Relaxed crystal structures

KPmF4 (P4/mmm), relaxed in r2SCAN:
{"group": "P4/mmm", "cell": {"a": 3.958, "c": 6.168}, "sites": [["K", "1a", 0, 0, 0], ["Pm", "1d", 0.5, 0.5, 0.5], ["F", "4i", 0, 0.5, 0.2895]]}

TlBF4 (I41/amd), relaxed in r2SCAN:
{"group": "I4_1/amd", "origin": 2, "cell": {"a": 5.185, "c": 13.435}, "sites": [["Tl", "4a", 0, 0.75, 0.125], ["B", "4b", 0, 0.25, 0.375], ["F", "16h", 0, 0.0279, 0.3153]]}

NaYF4 (P4/nbm), relaxed in r2SCAN:
{"group": "P4/nbm", "origin": 2, "cell": {"a": 5.359, "c": 5.483}, "sites": [["Na", "2c", 0.75, 0.25, 0], ["Y", "2b", 0.25, 0.25, 0.5], ["F", "8m", 0.0268, 0.9732, 0.2713]]}
